Relaxed surfaces of BeHgTe2 (I-42d)

Miller indices refer to the conventional cell with roughly a = 6.1 Å, c = 35.8 Å. A slab's termination, or an adsorbate's site, needn't be the most stable one. Unless it was free, the lattice is the bulk crystal's, which may come from another functional.

A (110) slab (18 Be, 18 Hg and 36 Te atoms), relaxed in r2SCAN+rVV10:
72
Lattice="8.6553 0 0 -4.3276 17.8537 0 0 0 25.6162" pbc="T T F"
Te 1.883 16.473 6.895
Te 2.451 4.647 7.033
Te 1.878 10.664 6.983
Te 6.375 4.241 7.398
Te -1.879 10.171 7.429
Te -1.954 16.224 7.48
Hg 0.04 5.65 7.934
Be 4.462 5.578 7.94
Hg 4.376 11.472 7.855
Hg 4.269 17.464 7.854
Be -0.062 11.62 8.004
Be 0.036 17.514 7.977
Te 4.5 7.534 9.293
Hg 2.129 9.121 9.298
Hg 2.145 15.116 9.34
Te 4.514 1.556 9.424
Hg 2.134 3.106 9.363
Be 6.493 3.042 9.521
Be -2.154 8.967 9.535
Te -0.175 13.476 9.483
Be -2.193 14.902 9.533
Te -0.21 1.575 9.805
Te 4.439 13.498 9.758
Te -0.148 7.57 9.923
Te 6.624 4.559 11.519
Te -2.408 10.511 11.484
Te -2.355 16.457 11.457
Be 0.003 0.068 11.776
Hg 4.316 0.098 11.821
Te 2 4.515 11.836
Be 0.01 5.972 11.809
Hg 4.287 6.151 11.754
Te 2.423 10.426 11.83
Hg 0.037 11.884 11.828
Be 4.3 12.023 11.764
Te 2.333 16.428 11.873
Te 0.169 7.501 13.743
Te 0.259 1.499 13.786
Hg 6.529 2.957 13.788
Hg -2.176 9.025 13.796
Be 2.167 8.995 13.84
Te 4.164 13.442 13.781
Be 2.174 14.899 13.807
Be 2.136 3.096 13.852
Hg -2.204 15.078 13.863
Te 4.083 1.585 14.132
Te 0.132 13.486 14.098
Te 4.137 7.53 14.159
Te 2.015 16.497 15.694
Te 1.954 10.502 15.811
Te 2.275 4.571 15.858
Be 4.337 0.041 16.082
Te 6.317 4.55 16.133
Be 4.298 5.975 16.083
Be 0.002 11.969 16.095
Te -1.977 10.483 16.193
Hg -0.035 0.195 16.319
Hg -0.019 6.189 16.276
Hg 4.298 12.033 16.254
Te -1.992 16.461 16.324
Be 6.43 2.693 17.613
Be 6.527 8.587 17.639
Be -2.03 14.505 17.676
Hg 2.204 14.576 17.683
Hg 2.213 2.545 17.761
Hg 2.106 8.537 17.763
Te 4.537 7.298 18.137
Te 4.613 1.244 18.187
Te -0.117 13.168 18.218
Te -0.286 1.737 18.633
Te 4.615 13.574 18.583
Te -0.281 7.546 18.721

A (106) slab (30 Be, 30 Hg and 60 Te atoms), relaxed in r2SCAN+rVV10 with the first 24 atoms held:
120
Lattice="6.1202 0 0 0 51.2198 0 0 0 23.2611" pbc="T T F"
Te 1.585 0.165 11.397
Te 1.475 8.717 11.412
Hg 3.06 27.594 11.537
Te 1.53 29.961 11.492
Hg 3.06 40.399 11.537
Be 3.06 10.611 11.631
Te 1.855 12.777 11.584
Te 1.728 17.014 11.631
Be 3.06 19.095 11.576
Be 3.06 23.416 11.631
Be 3.06 31.9 11.576
Hg 3.06 36.221 11.631
Te 1.332 42.623 11.631
Te 1.206 46.939 11.6
Hg 3.06 49.026 11.631
Be 3.06 2.127 11.685
Hg 3.06 6.433 11.724
Be 3.06 14.932 11.685
Te 1.855 21.25 11.677
Te 1.206 38.308 11.661
Hg 3.06 44.848 11.724
Te 1.53 4.066 11.769
Te 1.475 25.31 11.849
Te 1.585 33.862 11.864
Te 1.539 13.313 6.943
Te 1.635 4.754 6.984
Te 1.621 34.285 7.019
Te 1.759 17.263 7.06
Te 1.693 21.36 7.109
Te 1.825 25.506 7.101
Te 1.015 0.146 7.243
Te 1.138 42.608 7.304
Te 1.175 46.997 7.283
Te 1.264 8.509 7.354
Te 1.27 29.456 7.387
Te 1.3 38.054 7.438
Hg 2.587 2.327 7.813
Hg 2.568 10.914 7.828
Hg 2.595 31.831 7.758
Be 2.669 15.198 7.883
Be 2.701 19.318 7.899
Be 2.7 23.403 7.866
Hg 2.628 40.401 7.904
Hg 2.676 44.797 7.899
Hg 2.64 49.252 7.942
Be 2.664 6.668 7.955
Be 2.691 27.594 7.955
Be 2.671 36.194 7.953
Hg 0.084 4.258 9.287
Hg 0.111 12.819 9.333
Hg 0.085 17.025 9.298
Te 4.664 27.838 9.291
Te 4.594 36.396 9.313
Te 4.597 6.61 9.354
Be 6.077 8.575 9.416
Hg 0.168 25.529 9.35
Hg 0.154 34.088 9.42
Te 4.913 40.515 9.43
Be 0.029 46.922 9.408
Be 0.003 0.046 9.451
Hg 0.111 21.373 9.457
Be 0.017 29.823 9.487
Be 6.104 38.346 9.476
Be 0.063 42.664 9.486
Te 4.866 44.789 9.513
Te 4.901 49.079 9.502
Te 4.338 14.937 9.573
Te 4.41 19.204 9.554
Te 4.343 23.483 9.563
Te 4.638 31.788 9.644
Te 4.574 1.979 9.7
Te 4.628 10.535 9.687
Te 4.638 2.239 13.617
Te 4.628 23.493 13.574
Te 4.574 32.049 13.561
Te 4.343 10.544 13.698
Te 4.41 14.823 13.707
Te 4.338 19.09 13.688
Te 4.866 40.458 13.748
Be 0.017 4.204 13.774
Hg 0.111 12.654 13.804
Be 6.077 25.452 13.845
Be 0.003 33.981 13.81
Te 4.901 36.168 13.759
Be 0.063 42.583 13.775
Te 4.913 44.732 13.831
Be 6.104 46.901 13.785
Hg 0.154 51.159 13.841
Hg 0.168 8.498 13.911
Hg 0.111 21.208 13.928
Te 4.597 27.417 13.907
Be 0.029 38.325 13.853
Te 4.594 48.851 13.948
Te 4.664 6.189 13.97
Hg 0.085 17.002 13.963
Hg 0.084 29.769 13.974
Be 2.691 6.434 15.306
Be 2.664 27.359 15.306
Hg 2.64 35.995 15.319
Be 2.671 49.053 15.308
Be 2.7 10.624 15.395
Be 2.701 14.709 15.362
Be 2.669 18.829 15.378
Hg 2.568 23.113 15.433
Hg 2.587 31.7 15.448
Hg 2.676 40.45 15.362
Hg 2.628 44.846 15.357
Hg 2.595 2.196 15.504
Te 1.3 47.193 15.823
Te 1.27 4.571 15.874
Te 1.264 25.518 15.907
Te 1.015 33.881 16.018
Te 1.175 38.25 15.978
Te 1.138 42.639 15.957
Te 1.825 8.521 16.16
Te 1.693 12.667 16.152
Te 1.759 16.764 16.201
Te 1.621 50.961 16.242
Te 1.539 20.714 16.318
Te 1.635 29.273 16.277

A (001) slab (6 Be, 6 Hg and 12 Te atoms), relaxed in r2SCAN+rVV10 with the first 14 atoms held:
24
Lattice="6.1202 0 0 0 6.1202 0 0 0 31.908" pbc="T T F"
Te 4.535 1.206 11.528
Te 1.585 4.915 11.528
Be 0 0 13.005
Hg 3.06 3.06 13.005
Te 1.206 1.585 14.483
Te 4.915 4.535 14.483
Hg 3.06 0 15.851
Be 0 3.06 16.057
Te 4.788 1.53 17.469
Te 1.332 4.59 17.469
Be 0 0 18.881
Hg 3.06 3.06 19.087
Te 1.206 1.475 20.455
Te 4.915 4.645 20.455
Te 1.75 1.439 8.43
Te 4.371 4.682 8.43
Be 0 0 8.529
Be 3.06 0 9.974
Hg 0 3.06 10.065
Be 0 3.06 21.918
Hg 3.06 0 22.023
Te 4.487 2.036 23.501
Te 1.633 4.084 23.501
Hg 0 0 23.781

A (105) slab (18 Be, 18 Hg and 36 Te atoms), relaxed in r2SCAN+rVV10 with the first 28 atoms held:
72
Lattice="6.1202 0 0 -3.0601 23.513 0 0 0 27.8882" pbc="T T F"
Hg 0 1.609 11.305
Te 1.206 23.04 11.464
Hg 3.06 20.97 11.777
Te 1.332 18.746 11.886
Hg 3.06 16.522 11.995
Te 1.206 14.451 12.308
Hg 3.06 12.37 12.467
Be 3.06 8.061 12.805
Te 1.53 6.123 12.897
Te 1.585 10.041 12.914
Hg 3.06 3.77 13.157
Be 0 23.13 13.629
Te 1.475 1.524 13.675
Te -1.206 20.977 13.871
Be 0 18.822 13.967
Te -1.332 16.754 14.21
Te -1.206 12.532 14.548
Be 0 14.687 14.453
Te 4.535 8.472 14.745
Be 0 10.378 14.791
Hg 0 6.226 15.263
Te 4.59 3.873 15.522
Te 1.585 23.468 15.505
Be 0 1.934 15.614
Hg 3.06 21.139 15.952
Te 1.206 19.058 16.111
Hg 3.06 16.987 16.424
Te 1.332 14.763 16.533
Te 1.055 22.714 7.097
Te 1.095 18.37 7.546
Hg -0.105 0.91 7.806
Hg 2.679 20.522 7.934
Te 1.57 10.16 7.994
Te 1.272 13.927 8.084
Hg 2.674 16.249 8.358
Be 2.658 12.126 8.737
Te 1.251 5.536 8.766
Hg 2.701 7.909 9.008
Te 2.04 1.604 9.254
Be 0.063 22.839 9.331
Te -1.27 20.789 9.54
Be 2.73 3.921 9.568
Be 0.076 18.626 9.755
Te -1.201 16.516 9.879
Te -1.558 12.423 10.094
Be -0.005 14.347 10.137
Hg 0.199 10.22 10.492
Te 4.692 3.992 10.865
Be 0.071 5.97 10.909
Te 4.668 7.895 10.907
Te 1.295 10.545 16.821
Hg 3.229 12.753 16.876
Hg 3.164 8.533 17.282
Te 1.58 2.161 17.505
Be 3.059 4.146 17.504
Te 1.622 6.144 17.496
Hg 0.085 23.348 17.982
Be -0.026 19.054 18.314
Te -1.525 21.052 18.269
Be -0.353 10.649 18.52
Te -1.214 16.934 18.552
Be 0.074 14.696 18.714
Be -0.368 6.461 18.792
Te -1.363 12.705 19.141
Hg 5.631 2.235 19.396
Te 4.34 4.655 19.539
Te 4.901 8.603 19.453
Be 2.665 21.356 19.597
Hg 2.509 17.03 20.095
Te 1.336 19.538 20.271
Te 1.627 23.367 20.337
Te 1.409 14.677 20.659

A (105) slab (18 Be, 18 Hg and 36 Te atoms), relaxed in r2SCAN+rVV10 with the first 28 atoms held:
72
Lattice="6.1202 0 0 -3.0601 23.513 0 0 0 27.8882" pbc="T T F"
Hg 0 1.609 11.305
Te 1.206 23.04 11.464
Hg 3.06 20.97 11.777
Te 1.332 18.746 11.886
Hg 3.06 16.522 11.995
Te 1.206 14.451 12.308
Hg 3.06 12.37 12.467
Be 3.06 8.061 12.805
Te 1.53 6.123 12.897
Te 1.585 10.041 12.914
Hg 3.06 3.77 13.157
Be 0 23.13 13.629
Te 1.475 1.524 13.675
Te -1.206 20.977 13.871
Be 0 18.822 13.967
Te -1.332 16.754 14.21
Te -1.206 12.532 14.548
Be 0 14.687 14.453
Te 4.535 8.472 14.745
Be 0 10.378 14.791
Hg 0 6.226 15.263
Te 4.59 3.873 15.522
Te 1.585 23.468 15.505
Be 0 1.934 15.614
Hg 3.06 21.139 15.952
Te 1.206 19.058 16.111
Hg 3.06 16.987 16.424
Te 1.332 14.763 16.533
Te 1.044 22.711 7.1
Te 1.099 18.375 7.55
Hg 5.966 0.98 7.794
Hg 2.673 20.542 7.93
Te 1.573 10.159 7.998
Te 1.275 13.926 8.085
Hg 2.672 16.254 8.359
Be 2.66 12.125 8.74
Te 1.253 5.528 8.769
Hg 2.696 7.9 9.007
Te 2.029 1.603 9.251
Be 0.055 22.838 9.33
Te -1.275 20.785 9.541
Be 2.729 3.907 9.574
Be 0.074 18.626 9.754
Te -1.2 16.514 9.88
Te -1.555 12.421 10.098
Be -0.005 14.346 10.136
Hg 0.197 10.214 10.49
Te 4.693 3.991 10.87
Be 0.07 5.967 10.908
Te 4.666 7.894 10.906
Te 1.293 10.546 16.823
Hg 3.228 12.749 16.868
Hg 3.164 8.531 17.278
Te 1.579 2.164 17.507
Be 3.061 4.147 17.504
Te 1.621 6.145 17.498
Hg 0.087 23.353 17.979
Be -0.026 19.058 18.312
Te -1.525 21.056 18.271
Be -0.356 10.649 18.522
Te -1.212 16.936 18.553
Be 0.076 14.696 18.709
Be -0.369 6.462 18.793
Te -1.367 12.709 19.139
Hg 5.631 2.238 19.398
Te 4.339 4.657 19.541
Te 4.898 8.605 19.453
Be 2.665 21.358 19.598
Hg 2.513 17.039 20.091
Te 1.334 19.54 20.273
Te 1.625 23.368 20.337
Te 1.421 14.68 20.652
